Relaxed point defects in Na8TiSb4 (Fd-3m)

Each is one defect in a periodic cell, named by the atoms that it adds and removes. Nearby atoms may have rearranged, and its site needn't be the most stable one. Unless it was free, the lattice is the bulk crystal's, which may come from another functional.

One interstitial H atom (HNa32Sb16Ti4, charge +1), loosely relaxed in r2SCAN:
53
Lattice="0 -7.2949 7.2949 7.2949 -7.2949 0 7.2949 7.2949 14.5898" pbc="T T T"
Na 5.048 -5.519 1.849
Na 1.808 -2.286 1.81
Sb 7.591 -7.072 3.379
Na 3.64 -0.072 3.641
Na 7.263 -3.689 3.67
Sb 3.93 -3.414 3.925
Na 1.856 -5.52 5.044
Na 5.463 -5.925 5.461
Na 1.473 -1.85 5.464
Ti 5.475 -1.844 5.476
Na 9.072 -5.516 5.883
Sb 7.011 -3.416 7.022
Sb 3.924 -0.247 7.009
Na 3.669 -3.69 7.254
Na 7.334 -0.023 7.335
Sb 7.627 -11.185 7.622
Sb 3.383 -7.073 7.587
Na 5.46 -9.149 8.769
Na 9.097 -8.443 9.102
Ti 1.832 -5.542 9.124
Na 5.882 -5.515 9.074
Na 9.141 -2.217 9.14
Na 5.127 1.829 9.145
H 2.075 -3.587 9.347
Na 5.507 -1.787 9.485
Sb 3.407 -3.891 10.709
Sb 7.581 0.236 10.675
Na 10.943 -0.009 10.941
Na 7.301 3.648 10.948
Sb 7.004 -7.542 11.22
Sb 11.223 -3.395 11.219
Na 9.151 -5.471 12.411
Na 9.479 -9.083 12.803
Na 8.753 -1.818 12.78
Ti 12.767 -1.821 12.768
Na 5.477 1.422 12.773
Na 5.564 -5.153 12.857
Na 9.115 1.822 13.144
Sb 11.226 -0.234 14.324
Sb 7.015 3.896 14.315
Na 10.947 -3.647 14.593
Na 7.295 7.246 14.586
Sb 10.675 -7.062 14.87
Sb 7.586 -3.895 14.871
Na 5.481 -1.83 16.046
Ti 9.129 -5.479 16.42
Na 13.15 -5.481 16.406
Na 9.123 -1.421 16.413
Na 12.751 -1.853 16.785
Sb 10.677 -3.908 17.971
Sb 7.026 -0.235 18.52
Na 12.743 -5.127 20.047
Na 9.495 -1.852 20.05

One interstitial H atom (HNa32Sb16Ti4, charge -1), loosely relaxed in r2SCAN:
53
Lattice="0 -7.2949 7.2949 7.2949 -7.2949 0 7.2949 7.2949 14.5898" pbc="T T T"
Na 0.002 0.002 0.003
Na 5.121 -5.464 1.838
Na 1.838 -2.182 1.824
Sb 7.59 -7.035 3.373
Sb 3.902 -3.41 3.89
Na 1.823 -5.488 5.082
Na 5.492 -5.862 5.472
Na 1.461 -1.786 5.485
Ti 5.447 -1.833 5.453
Na 9.345 -5.241 6.144
Sb 6.96 -3.407 7.014
Sb 3.901 -0.298 7.021
Na 3.644 -3.645 7.284
Na 7.29 -0.005 7.296
Sb 7.553 -11.192 7.545
Sb 3.373 -7.064 7.542
Na 5.478 -9.109 8.794
Na 9.327 -2.48 8.899
Na 4.805 2.034 8.891
Ti 1.837 -5.465 9.096
Na 5.824 -5.464 9.146
Na 9.13 -8.72 9.167
Na 5.494 -1.792 9.466
Sb 3.384 -3.89 10.6
Sb 7.591 0.249 10.648
Na 10.942 -0.076 10.884
Na 7.22 3.647 10.882
Na 7.372 -10.937 10.999
Na 3.646 -7.217 11
Sb 7.003 -7.536 11.23
Sb 11.209 -3.406 11.279
Na 9.099 -5.502 12.407
Na 8.765 -1.83 12.74
Na 5.462 1.429 12.72
Ti 12.753 -1.826 12.783
Na 9.816 -9.341 12.986
Na 5.275 -4.812 12.986
Na 9.11 1.815 13.089
Sb 11.215 -0.227 14.336
Sb 7.033 3.904 14.333
H 3.648 -3.646 14.586
Na 10.946 -3.645 14.594
Sb 10.681 -6.986 14.865
Sb 7.639 -3.894 14.871
Na 5.25 -2.051 15.741
Ti 9.142 -5.458 16.423
Na 13.13 -5.509 16.398
Na 9.096 -1.432 16.411
Na 12.764 -1.802 16.798
Sb 10.681 -3.885 17.987
Sb 6.999 -0.257 18.51
Na 9.466 -1.826 20.045
Na 12.748 -5.11 20.058

One interstitial H atom (HNa32Sb16Ti4, atomic moments summing to 0.7 μB), loosely relaxed in r2SCAN:
53
Lattice="0 -7.2949 7.2949 7.2949 -7.2949 0 7.2949 7.2949 14.5898" pbc="T T T"
Na 5.096 -5.49 1.837
Na 1.827 -2.213 1.827
Sb 7.573 -7.059 3.403
Na 7.302 -3.664 3.643
Na 3.656 -0.009 3.656
Sb 3.929 -3.406 3.927
Na 1.836 -5.494 5.1
Na 5.485 -5.893 5.48
Na 1.457 -1.829 5.47
Ti 5.478 -1.847 5.481
Na 9.124 -5.484 5.86
Sb 7.028 -3.41 7.034
Sb 3.935 -0.263 7.026
Na 0.006 -7.289 7.3
Na 3.64 -3.668 7.3
Na 7.32 -0.033 7.317
Sb 7.534 -11.171 7.527
Sb 3.401 -7.065 7.564
Na 5.472 -9.126 8.749
Na 9.114 -8.597 9.117
Ti 1.84 -5.495 9.13
Na 5.854 -5.488 9.12
Na 9.125 -2.229 9.127
Na 5.116 1.81 9.135
H 1.91 -3.736 9.202
Na 5.481 -1.809 9.501
Sb 7.589 0.235 10.684
Sb 3.457 -3.89 10.754
Na 10.944 -0.021 10.944
Sb 7.019 -7.556 11.228
Sb 11.218 -3.407 11.216
Na 9.14 -5.491 12.404
Na 9.512 -9.111 12.772
Na 5.525 -5.139 12.826
Na 8.749 -1.84 12.776
Ti 12.771 -1.832 12.771
Na 5.479 1.423 12.776
Na 9.126 1.818 13.144
Sb 11.222 -0.255 14.32
Sb 7.023 3.891 14.322
Na 10.949 -3.65 14.6
Sb 10.682 -7.063 14.876
Sb 7.59 -3.907 14.879
Na 5.481 -1.841 16.044
Ti 9.134 -5.484 16.424
Na 13.149 -5.483 16.414
Na 9.134 -1.424 16.425
Na 12.778 -1.826 16.806
Sb 10.68 -3.908 17.971
Na 7.307 -3.649 18.244
Sb 7.021 -0.253 18.512
Na 12.745 -5.12 20.05
Na 9.515 -1.83 20.066
